Relaxed structures from a DFT study of an O vacancy near the interface of amorphous SiO2 on amorphous InGaZnO4 (model 2)

They can include metastable forms and reference structures, such as a clean host or a free molecule. Learned potentials proposed many of the starting structures, and made any amorphous part.

A reaction's end (Ga20H2In20O149Si35Zn20), relaxed in r2SCAN:
246
Lattice="11 0 0 0 11 0 0 0 26.7144" pbc="T T T"
O 6.896 1.36 0.043
In 8.352 5.599 0.147
O 3.537 9.053 0.106
In 10.917 9.051 0.076
Zn 8.943 1.179 0.22
O 7.105 3.85 0.506
Zn 10.751 3.44 0.577
O 6.641 6.838 0.712
Zn 5.792 0.071 0.813
H 0.221 6.118 0.932
O 6.71 9.411 0.902
O 9.682 10.577 0.991
Ga 2.515 10.492 1.085
Zn 2.625 7.564 1.184
H 0.272 5.566 1.438
O 9.69 7.886 1.427
O 3.87 6.268 1.725
O 4.193 0.059 1.763
O 9.496 2.436 1.778
Zn 2.404 2.474 1.764
O 1.486 9.117 1.834
O 1.039 3.905 2.053
O 1.601 0.798 2.169
In 8.39 9.32 2.268
Zn 10.524 0.756 2.449
In 7.867 3.564 2.57
In 5.67 6.692 2.573
Zn 10.562 6.863 2.721
O 3.586 3.356 2.923
O 1.443 6.849 3.146
In 2.79 5.232 3.212
O 6.637 2.098 3.405
O 7.391 7.726 3.434
Ga 4.581 10.317 3.434
O 6.695 5.105 3.624
O 8.942 10.866 3.561
Ga 1.745 8.605 3.681
In 0.013 3.593 3.816
O 3.628 8.778 3.783
O 6.377 10.281 3.751
Zn 4.828 2.409 3.996
Zn 1.903 0.813 4.277
O 0.15 1.623 4.275
Ga 8.213 6.175 4.329
Ga 7.39 0.759 4.427
O 9.118 4.208 4.404
O 3.859 0.646 4.491
O 4.415 6.243 4.455
O 9.939 6.83 4.587
O 0.96 9.981 4.653
O 1.513 4.626 5.108
Zn 6.9 8.81 5.093
Zn 10.076 0.07 5.185
Ga 5.675 5.079 5.317
Ga 3.811 7.701 5.535
O 4.528 3.601 5.593
O 8.657 1.389 5.673
O 1.898 7.769 5.691
O 6.995 6.646 5.833
Ga 2.741 3.596 6.145
O 5.138 8.982 6.059
O 8.358 9.621 6.099
In 0.291 6.331 6.162
O 6.196 0.965 6.258
O 2.361 1.779 6.308
In 9.061 3.276 6.437
O 6.984 4.211 6.442
In 4.31 0.113 6.521
Ga 1.12 9.469 6.496
O 10.999 10.955 6.955
O 4.244 6.616 7.088
O 9.554 5.319 7.209
Zn 7.891 0.404 7.301
Zn 6.164 2.658 7.321
Ga 7.723 5.755 7.332
O 2.728 9.908 7.274
Ga 0.888 1.476 7.437
O 10.913 3.033 7.456
O 10.857 8.306 7.455
Zn 5.723 7.828 7.594
Ga 9.034 8.827 7.58
O 2.846 4.128 7.895
O 8.067 2.289 8.149
O 1.131 6.1 8.203
O 8.003 7.451 8.29
Ga 3.054 5.967 8.351
O 4.429 0.652 8.604
Zn 0.051 4.51 8.732
O 8.387 10.121 8.798
Zn 3.349 2.511 8.868
O 5.423 3.058 9.049
O 1.677 1.425 9.108
O 7.174 5.245 9.082
Ga 0.683 7.818 9.22
O 5.4 8.789 9.156
In 3.528 9.764 9.2
O 2.604 7.769 9.53
Ga 8.606 2.713 9.834
O 4.168 5.754 9.85
Ga 8.673 6.181 9.812
Ga 5.646 4.639 9.957
O 0.531 9.577 10.044
Zn 9.861 10.576 10.008
O 10.255 7.132 10.146
O 9.964 1.513 10.187
O 9.472 4.404 10.184
In 7.042 8.997 10.349
In 5.247 1.347 10.477
Ga 0.699 2.004 10.525
O 1.026 3.838 10.803
O 3.669 2.674 10.853
O 7.363 2.181 11.126
Ga 3.713 7.115 11.134
O 3.509 10.648 11.091
O 7.87 7.144 11.184
O 6.11 10.656 11.372
O 8.754 9.771 11.536
Ga 2.72 3.96 11.647
O 5.904 4.756 11.782
In 1.577 10.143 11.758
Zn 10.549 4.669 11.922
O 5.305 7.882 11.913
O 0.912 1.124 12.112
O 2.976 5.722 12.243
In 9.662 7.971 12.235
O 2.711 8.303 12.265
In 7.679 0.448 12.446
Zn 6.922 3.405 12.697
O 10.797 6.332 12.779
In 6.692 6.433 12.792
In 4.407 9.669 12.785
Zn 1.478 7.066 13.158
O 0.308 9.078 13.312
O 2.572 3.447 13.416
O 6.202 1.838 13.502
O 8.083 4.758 13.541
O 10.341 3.49 13.614
O 8.183 7.598 13.835
O 2.445 10.507 13.817
O 9.029 0.766 13.865
In 0.95 2.121 13.9
O 5.594 10.48 14.241
In 3.47 5.087 14.261
O 5.286 6.215 14.43
Si 1.142 9.866 14.5
Si 9.173 4.116 14.585
Si 5.62 1.003 14.776
O 0.181 0.08 15.031
O 2.164 6.514 15.059
Si 9.539 0.01 15.165
O 4.161 1.569 15.22
O 8.955 9.529 15.338
O 8.3 3.044 15.437
Si 8.176 8.128 15.363
O 4.028 8.232 15.628
O 1.641 2.501 15.739
Si 5.306 7.238 15.723
O 9.85 5.037 15.755
O 6.61 8.149 15.804
O 1.44 8.921 15.769
O 6.599 1.175 16.072
Si 3.168 2.429 16.139
Si 2.518 7.761 16.051
O 3.878 4.002 16.16
O 9.194 0.811 16.516
Si 7.989 1.882 16.511
O 8.89 7.268 16.511
O 5.108 6.23 16.977
Si 9.388 5.852 17.083
Si 4.648 4.754 17.438
O 2.531 7.472 17.625
O 3.177 1.935 17.663
O 5.905 3.886 17.876
O 8.201 5.101 17.889
O 7.987 2.456 18.018
O 10.547 6.145 18.17
O 0.741 0.769 18.385
Si 7.391 3.859 18.527
O 3.619 4.842 18.65
Si 2.014 1.755 18.768
O 1.403 3.18 19.224
Si 2.547 7.904 19.185
O 9.855 9.745 19.233
O 2.958 9.447 19.408
Si 10.835 0.033 19.531
Si 10.842 6.525 19.725
O 1.101 7.529 19.773
O 2.878 1.062 19.956
O 3.61 7.044 20.025
O 7.368 3.9 20.136
Si 3.784 5.454 20.151
O 9.893 1.113 20.31
O 9.669 7.4 20.44
O 0.134 5.124 20.508
Si 2.533 10.582 20.497
Si 1.266 3.96 20.639
Si 9.275 8.969 20.588
O 0.937 10.496 20.604
O 5.261 5.279 20.701
O 7.682 9.03 20.943
O 2.66 4.706 21.03
Si 6.469 4.464 21.369
O 0.999 2.794 21.728
Si 9.37 0.577 21.76
O 9.804 9.967 21.812
O 7.749 0.522 21.871
O 3.162 10.414 21.945
O 5.789 3.257 22.198
Si 7.224 9.994 22.202
O 7.306 5.462 22.286
O 5.632 9.871 22.283
O 10.017 1.514 22.898
Si 4.372 10.591 22.977
Si 0.461 2.221 23.134
O 4.791 1.109 23.302
O 9.603 4.951 23.369
O 8.806 7.379 23.387
Si 8.253 5.852 23.539
Si 5.213 2.636 23.555
O 7.817 9.704 23.689
O 1.339 1.15 23.999
O 3.854 3.36 24.131
O 0.518 3.463 24.146
O 0.918 6.002 24.222
Si 10.783 4.854 24.446
Si 8.844 8.652 24.39
O 3.891 9.912 24.351
O 6.363 2.809 24.693
O 3.23 7.333 24.743
O 10.277 9.184 24.837
O 7.566 5.607 24.947
Si 2.037 6.391 25.32
Si 4.006 8.642 25.332
O 5.584 8.291 25.405
Si 1.139 1.226 25.624
Si 3.362 3.502 25.668
O 8.156 8.194 25.813
O 2.695 4.965 25.887
O 10.259 4.813 25.989
O 10.709 1.789 26.131
O 2.281 2.348 26.212
Si 6.258 2.828 26.315
O 1.474 10.78 26.269
O 1.306 7.248 26.485
Si 6.717 8.182 26.528
O 4.651 3.095 26.61

A reaction's end (Ga20H2In20O149Si35Zn20), relaxed in r2SCAN:
246
Lattice="11 0 0 0 11 0 0 0 26.7144" pbc="T T T"
In 8.409 5.852 0.115
In 0.001 8.976 0.093
O 7.066 1.495 0.217
O 3.539 9.008 0.187
Zn 9.109 1.187 0.289
Zn 10.948 3.527 0.611
O 7.287 3.994 0.568
O 6.686 6.95 0.748
O 6.835 9.531 0.918
O 9.777 10.514 1.029
Zn 5.978 0.248 1.104
Ga 2.568 10.458 1.11
Zn 2.667 7.512 1.272
O 9.694 7.678 1.318
O 3.975 6.181 1.644
O 4.256 0.06 1.794
Zn 2.687 2.358 1.812
O 9.588 2.512 1.805
O 1.413 9.137 1.816
O 1.385 3.818 1.919
H 8.499 5.531 2.142
O 1.702 0.772 2.196
H 10.506 5.028 2.316
In 8.489 9.194 2.297
Zn 10.642 0.715 2.438
Zn 10.775 6.604 2.489
In 7.828 3.386 2.612
In 5.699 6.615 2.592
O 3.815 3.313 2.978
O 1.592 6.845 2.996
In 2.864 5.138 3.112
O 6.614 1.892 3.343
O 7.423 7.619 3.473
Ga 4.568 10.274 3.472
In 0.046 3.657 3.585
O 8.962 10.781 3.557
O 6.678 5.017 3.676
Ga 1.662 8.614 3.655
O 3.554 8.763 3.7
O 6.367 10.152 3.768
Ga 8.425 5.967 3.869
O 0.161 1.698 4.185
Zn 4.902 2.351 4.187
Zn 1.92 0.867 4.322
O 9.093 4.102 4.315
O 4.403 6.237 4.411
O 9.984 6.797 4.432
O 3.871 0.611 4.533
Ga 7.393 0.598 4.45
O 0.937 10.039 4.629
O 1.513 4.627 5.028
Zn 10.136 0.163 5.124
Zn 6.846 8.648 5.136
Ga 5.676 5.135 5.359
Ga 3.699 7.682 5.448
O 8.643 1.353 5.637
O 1.778 7.796 5.561
O 4.546 3.633 5.701
O 5 8.983 5.986
Ga 2.705 3.628 6.131
In 0.241 6.327 6.079
O 6.619 6.719 6.133
O 8.23 9.587 6.125
O 6.173 0.971 6.219
O 2.309 1.809 6.259
In 9.033 3.263 6.361
O 7.04 4.218 6.399
In 4.324 0.029 6.535
Ga 1.073 9.49 6.475
O 10.961 10.983 6.925
O 3.958 6.638 7.028
O 9.541 5.308 7.062
Zn 7.867 0.402 7.293
Zn 6.139 2.695 7.271
Ga 7.726 5.786 7.316
O 2.667 9.9 7.285
Ga 0.866 1.492 7.424
O 10.851 3.017 7.422
O 10.842 8.334 7.436
Zn 5.535 7.721 7.512
Ga 9.023 8.843 7.57
O 2.731 4.108 7.905
O 8.034 2.276 8.116
O 1.035 6.11 8.162
O 8.2 7.389 8.342
Ga 2.937 5.945 8.366
O 4.418 0.614 8.591
Zn 10.983 4.514 8.645
O 8.359 10.122 8.796
Zn 3.327 2.509 8.86
O 5.38 3.07 9.002
O 1.654 1.435 9.089
O 7.173 5.244 9.065
O 5.395 8.729 9.065
Ga 0.635 7.821 9.214
In 3.516 9.713 9.187
O 2.55 7.738 9.544
Ga 8.592 2.704 9.794
O 4.138 5.745 9.814
Ga 8.694 6.181 9.816
Ga 5.635 4.65 9.917
O 0.491 9.578 10.03
Zn 9.823 10.577 10.02
O 9.484 4.392 10.131
O 9.949 1.512 10.169
O 10.311 7.074 10.238
In 7.022 8.963 10.298
In 5.264 1.347 10.427
Ga 0.683 1.998 10.521
O 3.669 2.634 10.845
O 1.034 3.813 10.846
O 7.345 2.165 11.092
Ga 3.678 7.082 11.13
O 3.478 10.595 11.068
O 7.861 7.134 11.176
O 6.087 10.632 11.316
O 8.724 9.748 11.529
Ga 2.735 3.916 11.663
O 5.894 4.747 11.748
In 1.551 10.115 11.742
Zn 10.573 4.686 11.901
O 5.281 7.866 11.874
O 0.899 1.103 12.101
O 2.971 5.688 12.245
In 9.647 7.952 12.246
O 2.688 8.268 12.276
In 7.634 0.414 12.433
Zn 6.919 3.398 12.666
In 6.673 6.422 12.772
In 4.385 9.648 12.764
O 10.764 6.306 12.853
Zn 1.452 7.048 13.175
O 0.293 9.065 13.307
O 2.603 3.413 13.435
O 6.181 1.841 13.482
O 8.076 4.749 13.522
O 10.34 3.48 13.606
O 8.992 0.749 13.845
O 8.152 7.59 13.832
O 2.436 10.491 13.802
In 0.946 2.111 13.887
O 5.597 10.48 14.197
In 3.46 5.082 14.269
O 5.277 6.216 14.421
Si 1.132 9.858 14.488
Si 9.172 4.116 14.57
Si 5.612 0.998 14.757
O 0.165 0.074 15.003
Si 9.522 0.003 15.143
O 2.163 6.507 15.088
O 4.157 1.544 15.238
O 8.944 9.521 15.331
O 8.293 3.05 15.426
Si 8.162 8.121 15.359
O 4.024 8.238 15.619
O 1.632 2.474 15.735
O 9.849 5.034 15.749
Si 5.295 7.235 15.718
O 6.6 8.142 15.817
O 1.432 8.92 15.763
O 6.601 1.165 16.048
Si 3.158 2.417 16.14
Si 2.518 7.771 16.061
O 3.869 3.99 16.166
O 9.192 0.812 16.494
Si 7.986 1.88 16.491
O 8.887 7.263 16.504
O 5.079 6.225 16.969
Si 9.396 5.853 17.077
Si 4.641 4.746 17.44
O 2.551 7.521 17.643
O 3.162 1.956 17.677
O 5.912 3.895 17.871
O 8.218 5.096 17.891
O 7.98 2.447 18.003
O 10.551 6.168 18.169
O 0.752 0.774 18.428
Si 7.4 3.855 18.517
O 3.629 4.822 18.671
Si 2.022 1.767 18.8
Si 2.581 7.909 19.215
O 1.392 3.173 19.289
O 9.877 9.771 19.285
O 2.998 9.444 19.488
Si 10.865 0.049 19.591
Si 10.852 6.54 19.727
O 1.133 7.517 19.793
O 2.906 1.077 19.973
O 3.655 7.029 20.025
O 7.381 3.898 20.127
Si 3.791 5.436 20.172
O 9.933 1.133 20.379
O 0.111 5.138 20.517
O 9.69 7.421 20.455
Si 2.575 10.607 20.547
Si 9.296 8.985 20.63
Si 1.246 3.984 20.684
O 0.976 10.512 20.658
O 5.242 5.202 20.77
O 7.705 9.042 20.997
O 2.639 4.737 21.052
Si 6.505 4.433 21.387
Si 9.394 0.587 21.819
O 0.97 2.874 21.826
O 7.771 0.531 21.911
O 9.831 9.976 21.859
O 3.226 10.509 21.993
O 5.933 3.198 22.258
O 7.339 5.462 22.28
Si 7.25 10.006 22.256
O 5.662 9.851 22.373
O 10.025 1.514 22.975
Si 4.413 10.603 23.061
Si 0.45 2.259 23.221
O 4.922 1.084 23.45
O 9.614 4.987 23.444
O 8.801 7.403 23.387
Si 8.252 5.876 23.547
Si 5.373 2.616 23.639
O 7.873 9.746 23.741
O 1.38 1.198 24.035
O 4.031 3.381 24.189
O 0.448 3.465 24.284
O 0.941 5.989 24.313
Si 8.882 8.66 24.407
O 3.849 9.902 24.395
Si 10.768 4.891 24.546
O 6.532 2.816 24.774
O 3.24 7.325 24.838
O 10.332 9.127 24.868
O 7.554 5.644 24.957
Si 2.075 6.346 25.416
Si 4.002 8.653 25.398
O 5.598 8.38 25.454
Si 1.275 1.23 25.671
Si 3.513 3.499 25.718
O 8.168 8.191 25.82
O 2.762 4.918 25.908
O 10.223 4.909 26.103
O 2.495 2.278 26.21
O 10.88 1.817 26.263
O 1.566 10.759 26.267
Si 6.432 2.933 26.393
O 1.317 7.117 26.619
Si 6.737 8.301 26.567
O 4.822 3.189 26.678

A reaction's end (Ga20H2In20O149Si35Zn20), relaxed in r2SCAN:
246
Lattice="11 0 0 0 11 0 0 0 26.7144" pbc="T T T"
In 10.986 9.044 0.141
O 3.536 9.091 0.143
O 6.911 1.377 0.218
Zn 8.99 1.18 0.261
O 7.207 3.886 0.479
Zn 10.68 3.563 0.57
O 6.679 6.769 0.623
O 6.837 9.391 0.825
Zn 5.835 0.015 0.921
O 9.722 10.576 1.012
Ga 2.526 10.562 1.132
Zn 2.646 7.589 1.254
H 9.124 6.199 1.466
O 9.755 7.88 1.487
H 8.986 5.439 1.571
O 9.426 2.517 1.74
Zn 2.242 2.606 1.738
O 3.937 6.273 1.693
O 4.216 0.06 1.812
O 1.494 9.188 1.868
O 0.92 4.111 1.973
O 1.595 0.876 2.172
In 8.433 9.324 2.324
Zn 10.531 0.806 2.476
In 5.712 6.688 2.561
In 7.784 3.376 2.693
Zn 10.707 7.02 2.827
O 3.501 3.352 2.91
O 1.554 6.904 3.056
In 2.856 5.271 3.233
O 6.52 1.956 3.425
O 7.46 7.651 3.37
O 6.699 5.036 3.512
Ga 4.602 10.29 3.473
O 8.934 10.916 3.556
Ga 1.795 8.654 3.733
O 6.409 10.184 3.732
O 3.67 8.743 3.777
In 0.067 3.704 3.852
Zn 4.713 2.361 3.988
O 0.127 1.699 4.233
Zn 1.893 0.876 4.327
O 9.073 4.269 4.264
Ga 8.266 6.123 4.34
O 3.857 0.596 4.533
Ga 7.344 0.686 4.517
O 4.469 6.236 4.45
O 9.976 6.84 4.592
O 0.962 10.031 4.663
O 1.574 4.696 5.109
Zn 6.925 8.718 5.107
Zn 10.083 0.112 5.182
Ga 5.707 5.027 5.263
O 4.535 3.579 5.567
Ga 3.834 7.678 5.559
O 1.912 7.793 5.646
O 8.665 1.429 5.662
O 7.02 6.595 5.745
O 8.382 9.617 6.048
O 5.172 8.95 6.075
Ga 2.754 3.615 6.153
In 0.303 6.334 6.208
O 6.238 0.906 6.256
O 2.315 1.809 6.261
O 6.996 4.179 6.404
In 4.355 0.041 6.548
In 9.094 3.291 6.46
Ga 1.104 9.489 6.507
O 10.984 10.979 6.959
O 4.251 6.618 7.106
O 9.522 5.329 7.174
Zn 7.948 0.417 7.33
Zn 6.181 2.635 7.314
Ga 7.696 5.75 7.31
O 2.72 9.895 7.278
Ga 0.891 1.491 7.444
O 10.852 8.303 7.445
O 10.927 3.055 7.499
Ga 9.014 8.81 7.552
Zn 5.728 7.825 7.663
O 2.856 4.127 7.907
O 8.077 2.289 8.15
O 1.133 6.096 8.238
O 7.893 7.471 8.223
Ga 3.063 5.97 8.371
O 4.427 0.646 8.597
Zn 0.139 4.477 8.819
O 8.394 10.103 8.782
Zn 3.37 2.501 8.861
O 5.437 3.037 9.04
O 1.697 1.407 9.103
O 7.175 5.223 9.063
Ga 0.68 7.811 9.226
O 5.356 8.814 9.195
In 3.48 9.775 9.221
O 2.605 7.755 9.546
Ga 8.613 2.698 9.842
Ga 8.66 6.139 9.814
O 4.19 5.75 9.854
Ga 5.649 4.614 9.956
O 0.55 9.57 10.039
Zn 9.867 10.547 9.994
O 10.204 7.154 10.103
O 9.968 1.488 10.174
O 9.467 4.388 10.207
In 7.028 8.978 10.357
In 5.239 1.325 10.486
Ga 0.703 1.974 10.516
O 3.678 2.682 10.845
O 1.019 3.822 10.779
O 7.371 2.162 11.132
Ga 3.719 7.112 11.132
O 3.503 10.669 11.106
O 7.855 7.116 11.174
O 6.106 10.636 11.392
O 8.755 9.752 11.524
Ga 2.714 3.955 11.636
O 5.906 4.729 11.783
In 1.575 10.13 11.77
Zn 10.535 4.637 11.936
O 5.308 7.862 11.924
O 0.899 1.108 12.109
O 2.964 5.717 12.232
In 9.651 7.952 12.218
O 2.72 8.302 12.27
In 7.692 0.435 12.43
Zn 6.911 3.378 12.705
O 10.802 6.32 12.745
In 6.683 6.408 12.79
In 4.415 9.659 12.773
Zn 1.472 7.069 13.149
O 0.314 9.05 13.325
O 2.549 3.441 13.406
O 6.191 1.806 13.502
O 10.339 3.467 13.616
O 8.072 4.73 13.561
O 8.182 7.561 13.829
O 2.441 10.505 13.825
O 9.02 0.718 13.875
In 0.95 2.096 13.896
In 3.453 5.085 14.243
O 5.559 10.448 14.263
O 5.277 6.197 14.433
Si 1.147 9.85 14.506
Si 9.168 4.08 14.589
Si 5.602 0.973 14.772
O 0.182 0.059 15.033
O 2.151 6.508 15.065
O 4.157 1.563 15.238
Si 9.545 10.955 15.161
O 8.986 9.466 15.341
O 8.308 2.987 15.424
Si 8.171 8.087 15.356
O 4.023 8.221 15.634
O 1.622 2.471 15.743
Si 5.299 7.226 15.718
O 9.844 4.989 15.773
O 6.604 8.136 15.794
O 1.441 8.917 15.786
O 6.593 1.12 16.061
Si 3.15 2.421 16.138
O 3.837 4.002 16.145
Si 2.514 7.753 16.053
O 9.191 0.742 16.516
Si 7.99 1.812 16.478
O 8.848 7.21 16.517
O 5.098 6.223 16.98
Si 9.374 5.81 17.092
Si 4.637 4.739 17.405
O 2.531 7.475 17.632
O 3.158 1.954 17.676
O 5.899 3.846 17.774
O 8.211 5.04 17.918
O 7.984 2.383 17.981
O 10.53 6.147 18.176
O 0.729 0.778 18.415
Si 7.367 3.777 18.459
O 3.626 4.809 18.639
Si 2.005 1.765 18.785
Si 2.554 7.904 19.189
O 1.376 3.176 19.262
O 9.843 9.774 19.277
O 2.963 9.444 19.444
Si 10.835 0.051 19.57
Si 10.835 6.538 19.722
O 1.108 7.524 19.78
O 2.873 1.069 19.971
O 3.624 7.031 20.01
O 7.266 3.712 20.057
Si 3.771 5.439 20.129
O 9.905 1.129 20.371
O 0.108 5.141 20.521
O 9.677 7.423 20.452
Si 2.538 10.588 20.52
Si 9.28 8.986 20.625
O 0.94 10.499 20.634
Si 1.24 3.982 20.658
O 5.231 5.22 20.699
O 2.638 4.727 21.025
O 7.689 9.042 20.997
Si 6.511 4.458 21.267
Si 9.383 0.587 21.816
O 0.972 2.86 21.793
O 7.526 5.579 21.807
O 9.811 9.974 21.864
O 7.764 0.526 21.952
O 3.178 10.441 21.97
O 5.975 3.386 22.343
O 5.644 9.884 22.34
Si 7.234 9.998 22.258
O 10.018 1.529 22.959
Si 4.387 10.644 22.998
O 4.831 1.175 23.244
Si 0.441 2.276 23.191
Si 8.273 5.916 23.184
O 9.605 4.985 23.285
O 8.9 7.414 23.268
Si 5.304 2.67 23.603
O 7.818 9.67 23.751
O 1.356 1.232 24.042
O 3.956 3.402 24.185
O 0.441 3.514 24.221
O 0.864 6.05 24.313
Si 10.713 4.92 24.439
O 7.263 5.585 24.379
Si 8.885 8.609 24.368
O 3.919 9.992 24.395
O 6.423 2.714 24.789
O 3.152 7.42 24.784
O 10.269 9.147 24.915
Si 2.015 6.426 25.397
O 5.563 8.299 25.419
Si 3.985 8.7 25.364
Si 1.175 1.287 25.67
Si 3.426 3.554 25.707
O 8.149 7.936 25.707
O 10.008 4.908 25.935
O 2.732 5.005 25.881
O 10.751 1.865 26.194
O 2.337 2.401 26.228
In 8.007 5.552 26.233
O 1.504 10.831 26.287
Si 6.286 2.8 26.402
Si 6.736 8.158 26.492
O 1.279 7.19 26.614
O 4.709 3.179 26.675

A reaction's end (Ga20H2In20O149Si35Zn20), relaxed in r2SCAN:
246
Lattice="11 0 0 0 11 0 0 0 26.7144" pbc="T T T"
O 6.964 1.314 0.1
In 10.976 9.004 0.151
O 3.551 9.058 0.155
Zn 9.019 1.213 0.268
O 7.148 3.798 0.477
Zn 10.887 3.544 0.58
O 6.598 6.81 0.672
Zn 5.872 0.034 0.903
O 6.813 9.387 0.926
O 9.74 10.594 1.031
Ga 2.551 10.507 1.099
Zn 2.633 7.556 1.252
O 9.787 7.872 1.515
H 8.619 5.309 1.728
O 3.937 6.264 1.697
O 4.237 0.072 1.781
Zn 2.564 2.451 1.758
O 9.557 2.557 1.804
O 1.492 9.162 1.845
O 1.274 3.91 1.912
O 1.67 0.823 2.187
In 8.486 9.287 2.319
Zn 10.593 0.802 2.435
In 7.85 3.554 2.586
H 10.409 5.153 2.578
In 5.709 6.676 2.58
Zn 10.645 6.72 2.723
O 3.713 3.358 2.946
In 2.811 5.201 3.125
O 1.534 6.886 3.08
O 6.662 2.065 3.408
O 7.428 7.684 3.439
Ga 4.589 10.323 3.456
In 10.989 3.726 3.636
O 6.707 5.089 3.626
O 8.971 10.877 3.576
Ga 1.731 8.64 3.681
O 3.623 8.793 3.779
O 6.391 10.26 3.753
Zn 4.875 2.392 4.073
O 0.16 1.758 4.204
Zn 1.916 0.902 4.293
Ga 7.416 0.727 4.44
Ga 8.257 6.147 4.392
O 4.437 6.247 4.44
O 3.88 0.649 4.519
O 9.049 4.235 4.452
O 0.975 10.046 4.649
O 9.926 6.925 4.656
Zn 10.149 0.183 5.143
O 1.504 4.661 5.067
Zn 6.898 8.776 5.087
Ga 5.673 5.082 5.315
Ga 3.791 7.696 5.497
O 4.529 3.611 5.633
O 8.673 1.397 5.677
O 1.875 7.8 5.655
O 6.981 6.65 5.851
O 5.123 8.974 6.042
Ga 2.713 3.63 6.113
In 0.287 6.346 6.146
O 8.294 9.628 6.123
O 6.206 0.97 6.248
O 2.323 1.814 6.264
In 9.056 3.291 6.421
In 4.34 0.076 6.525
O 6.97 4.222 6.458
Ga 1.111 9.499 6.485
O 10.993 10.99 6.937
O 4.202 6.625 7.069
O 9.541 5.325 7.213
Zn 7.908 0.408 7.297
Zn 6.155 2.661 7.314
Ga 7.711 5.758 7.35
O 2.72 9.918 7.273
Ga 0.883 1.508 7.428
O 10.89 3.046 7.463
O 10.857 8.338 7.455
Zn 5.679 7.823 7.577
Ga 9.03 8.832 7.568
O 2.814 4.134 7.878
O 8.058 2.294 8.143
O 1.113 6.117 8.182
Ga 3.033 5.966 8.341
O 8.027 7.449 8.308
O 4.429 0.648 8.593
Zn 0.023 4.533 8.713
O 8.396 10.124 8.802
Zn 3.35 2.528 8.851
O 5.411 3.06 9.042
O 1.68 1.44 9.092
O 7.162 5.255 9.096
O 5.398 8.789 9.142
Ga 0.676 7.833 9.21
In 3.519 9.762 9.196
O 2.596 7.768 9.522
Ga 8.603 2.717 9.825
O 4.154 5.75 9.836
Ga 8.675 6.192 9.813
Ga 5.634 4.638 9.955
O 0.537 9.591 10.034
Zn 9.864 10.584 10.009
O 9.963 1.521 10.182
O 9.467 4.412 10.177
O 10.267 7.131 10.156
In 7.055 8.999 10.321
In 5.239 1.344 10.469
Ga 0.7 2.011 10.511
O 3.662 2.672 10.843
O 1.024 3.842 10.804
O 7.357 2.182 11.118
Ga 3.702 7.108 11.125
O 3.508 10.648 11.084
O 7.868 7.152 11.183
O 6.11 10.649 11.354
O 8.756 9.771 11.532
Ga 2.716 3.955 11.644
O 5.887 4.752 11.781
In 1.576 10.143 11.754
Zn 10.547 4.674 11.913
O 5.294 7.87 11.903
O 0.914 1.124 12.097
O 2.969 5.717 12.238
In 9.656 7.971 12.239
O 2.703 8.3 12.253
In 7.673 0.447 12.433
Zn 6.912 3.401 12.693
O 10.786 6.328 12.788
In 6.683 6.431 12.783
In 4.407 9.659 12.769
Zn 1.472 7.061 13.149
O 0.308 9.071 13.306
O 2.574 3.438 13.413
O 6.184 1.831 13.489
O 8.077 4.757 13.528
O 10.339 3.49 13.602
O 9.029 0.76 13.847
O 8.171 7.591 13.832
O 2.445 10.5 13.808
In 0.943 2.118 13.885
O 5.585 10.47 14.23
In 3.467 5.08 14.255
O 5.284 6.206 14.429
Si 1.143 9.858 14.493
Si 9.168 4.114 14.572
Si 5.608 0.993 14.766
O 0.179 0.071 15.017
O 2.161 6.51 15.048
Si 9.538 0.001 15.146
O 4.154 1.556 15.23
O 8.944 9.525 15.323
O 8.292 3.034 15.409
Si 8.171 8.122 15.359
O 4.027 8.222 15.632
O 1.624 2.479 15.73
Si 5.301 7.224 15.726
O 9.841 5.027 15.751
O 6.608 8.13 15.815
O 1.442 8.917 15.764
Si 2.515 7.752 16.045
O 6.6 1.159 16.053
Si 3.148 2.414 16.139
O 3.848 3.991 16.158
O 9.197 0.805 16.495
Si 7.989 1.87 16.483
O 8.904 7.269 16.503
O 5.09 6.213 16.976
Si 9.377 5.846 17.077
Si 4.631 4.735 17.431
O 2.519 7.451 17.617
O 3.147 1.926 17.666
O 5.89 3.857 17.839
O 8.17 5.102 17.86
O 7.992 2.448 17.987
O 10.52 6.127 18.184
O 0.72 0.758 18.418
Si 7.377 3.843 18.488
O 3.617 4.812 18.657
Si 2.001 1.74 18.787
Si 2.544 7.882 19.177
O 1.392 3.16 19.259
O 9.842 9.738 19.281
O 2.946 9.427 19.397
Si 10.828 0.023 19.574
Si 10.833 6.511 19.735
O 1.102 7.502 19.772
O 2.877 1.04 19.963
O 3.615 7.024 20.012
O 7.35 3.862 20.093
Si 3.778 5.434 20.154
O 9.89 1.101 20.363
O 0.118 5.112 20.521
O 9.677 7.391 20.47
Si 2.539 10.556 20.5
Si 9.281 8.956 20.64
O 0.942 10.476 20.63
Si 1.252 3.953 20.665
O 5.247 5.242 20.718
O 2.647 4.705 21.039
O 7.694 9.002 21.018
Si 6.493 4.449 21.338
Si 9.367 0.566 21.814
O 0.98 2.811 21.776
O 7.748 0.49 21.942
O 9.816 9.958 21.862
O 3.197 10.364 21.931
O 5.88 3.256 22.232
O 7.391 5.486 22.155
Si 7.242 9.958 22.283
O 5.653 9.811 22.381
O 9.998 1.525 22.943
Si 4.372 10.563 22.998
Si 0.442 2.233 23.18
O 4.793 1.094 23.259
O 9.638 4.952 23.368
O 8.851 7.367 23.386
Si 8.277 5.844 23.454
Si 5.266 2.599 23.555
O 7.856 9.675 23.767
O 1.32 1.146 24.018
O 3.93 3.353 24.135
O 0.502 3.465 24.209
O 0.945 5.999 24.285
Si 8.885 8.604 24.434
O 3.851 9.919 24.376
Si 10.788 4.875 24.481
O 6.41 2.692 24.709
O 7.482 5.546 24.799
O 3.237 7.334 24.83
O 10.305 9.126 24.919
Si 2.062 6.36 25.405
O 5.605 8.374 25.427
Si 4.008 8.662 25.376
Si 1.171 1.221 25.65
Si 3.42 3.47 25.668
O 8.176 8.053 25.825
O 2.752 4.925 25.894
O 10.206 4.869 26.012
O 10.771 1.829 26.202
O 2.356 2.303 26.183
Si 6.298 2.748 26.326
O 1.494 10.772 26.286
Si 6.732 8.179 26.546
O 4.7 3.044 26.62
O 1.307 7.138 26.603
In 8.244 5.584 26.682
